Relaxed surfaces of ZrTi3N3 (Cm)

Miller indices refer to the conventional cell with roughly a = 10.2 Å, b = 3.1 Å, c = 5.2 Å, beta = 103.6°. A slab's termination, or an adsorbate's site, needn't be the most stable one. Unless it was free, the lattice is the bulk crystal's, which may come from another functional.

A (31-1) slab (15 N, 15 Ti and 5 Zr atoms), relaxed in PBEsol with the first 7 atoms held:
35
Lattice="6.0446 0 0 2.6984 6.0097 0 0 0 24.0033" pbc="T T F"
Ti 2.887 3.182 11.877
Ti 3.143 0.084 12.008
Zr 5.969 3.036 12.019
N 4.395 4.618 11.978
N 7.448 4.649 11.979
Ti 0.217 0.01 12.126
N 1.626 1.566 12.075
N 1.469 1.634 7.535
N 4.525 1.7 7.563
N 7.466 4.611 7.593
Zr 3.087 0.097 7.674
Ti 5.978 0.238 7.668
Ti 6.076 3.031 7.782
Ti 2.876 3.114 7.79
Ti 4.473 1.676 9.7
N 5.964 3.14 9.795
N 2.967 3.153 9.805
Ti 7.398 4.639 9.838
N 3.176 0.07 9.858
Zr 1.483 1.537 9.853
Ti 4.477 4.543 9.912
N 3.178 0.118 14.15
Ti 7.377 4.674 14.079
N 0.13 0.098 14.2
Ti 1.591 1.568 14.171
N 6.111 3.049 14.242
Zr 4.395 4.501 14.201
Ti 4.682 1.502 14.322
Ti 3.082 0.167 16.191
Ti 6.038 3.038 16.24
Zr 0.181 0.038 16.372
N 1.644 1.65 16.411
Ti 3.201 2.942 16.406
N 4.631 1.564 16.462
N 4.549 4.526 16.513

A (201) slab (12 N, 12 Ti and 4 Zr atoms), relaxed in PBEsol with the first 12 atoms held:
28
Lattice="3.0689 0 0 1.5345 8.0894 0 0 0 26.9272" pbc="T T F"
N 1.534 1.21 11.113
Ti 1.534 7.816 11.452
N 3.069 6.409 11.863
Zr 1.534 4.797 12.189
N 3.069 3.249 12.672
Ti 1.534 1.945 13.022
Ti 3.069 6.672 13.905
N 1.534 5.316 14.316
Ti 3.069 3.833 14.655
N 1.534 2.426 15.065
Zr 3.069 0.814 15.392
N 3.069 7.355 15.875
Ti 1.534 6.367 7.673
N 3.069 5.104 7.906
N 3.069 2.344 8.644
Ti 1.534 3.781 8.593
Zr 1.534 0.818 8.946
N 1.534 7.281 9.444
Ti 3.069 5.965 9.864
Ti 3.069 2.562 10.759
Ti 1.534 6.027 16.207
Ti 1.534 2.732 17.087
N 3.069 1.353 17.514
Ti 3.069 7.842 17.845
N 1.534 6.553 18.321
Zr 3.069 4.949 18.557
N 1.534 3.439 19.175
Ti 3.069 2.158 19.286

A (101) slab (15 N, 15 Ti and 5 Zr atoms), relaxed in PBEsol with the first 7 atoms held:
35
Lattice="3.0689 0 0 0 12.4902 0 0 0 23.4114" pbc="T T F"
Zr 0 3.166 11.649
Ti 0 0.196 11.722
N 1.534 1.545 11.719
N 1.534 4.807 11.746
Ti 0 6.272 11.711
Ti 0 9.209 11.714
N 1.534 7.793 11.763
N 1.534 10.91 7.475
Zr 0 0.101 7.567
N 1.534 1.688 7.555
N 1.534 4.597 7.559
Ti 0 5.895 7.654
Ti 0 9.621 7.658
Ti 0 3.093 7.867
N 0 6.217 9.641
Zr 1.534 7.843 9.588
N 0 9.492 9.65
Ti 1.534 1.381 9.688
Ti 1.534 4.853 9.682
Ti 1.534 10.953 9.674
N 0 12.466 9.685
Ti 1.534 1.605 13.749
Zr 1.534 10.991 13.684
N 0 0.135 13.836
Ti 1.534 4.572 13.791
Ti 1.534 7.991 13.777
N 0 9.356 13.769
N 0 3.138 13.85
Ti 0 3.382 15.801
Zr 0 6.344 15.77
Ti 0 9.374 15.754
Ti 0 12.322 15.798
N 1.534 4.685 15.98
N 1.534 7.978 15.957
N 1.534 11.013 15.951

A (001) slab (9 N, 9 Ti and 3 Zr atoms), relaxed in PBEsol with the first 7 atoms held:
21
Lattice="3.0689 0 0 1.5345 5.111 0 0 0 28.7883" pbc="T T F"
Ti 1.534 2.705 12.569
N 3.069 3.94 13.114
Zr 3.069 0.338 13.707
N 1.534 1.799 14.463
Ti 3.069 3.153 15.025
N 1.534 4.521 15.689
Ti 1.534 0.724 16.219
Ti 1.534 1.482 7.644
N 3.069 2.7 7.997
Zr 1.534 4.181 8.634
N 1.534 0.58 9.394
Ti 3.069 1.909 10.032
N 1.534 3.308 10.617
Ti 3.069 4.628 11.145
Ti 1.534 3.913 17.643
N 1.534 0.05 18.184
Zr 3.069 1.584 18.728
N 1.534 3.011 19.549
Ti 3.069 4.413 20.076
N 3.069 0.645 20.81
Ti 1.534 1.902 21.177
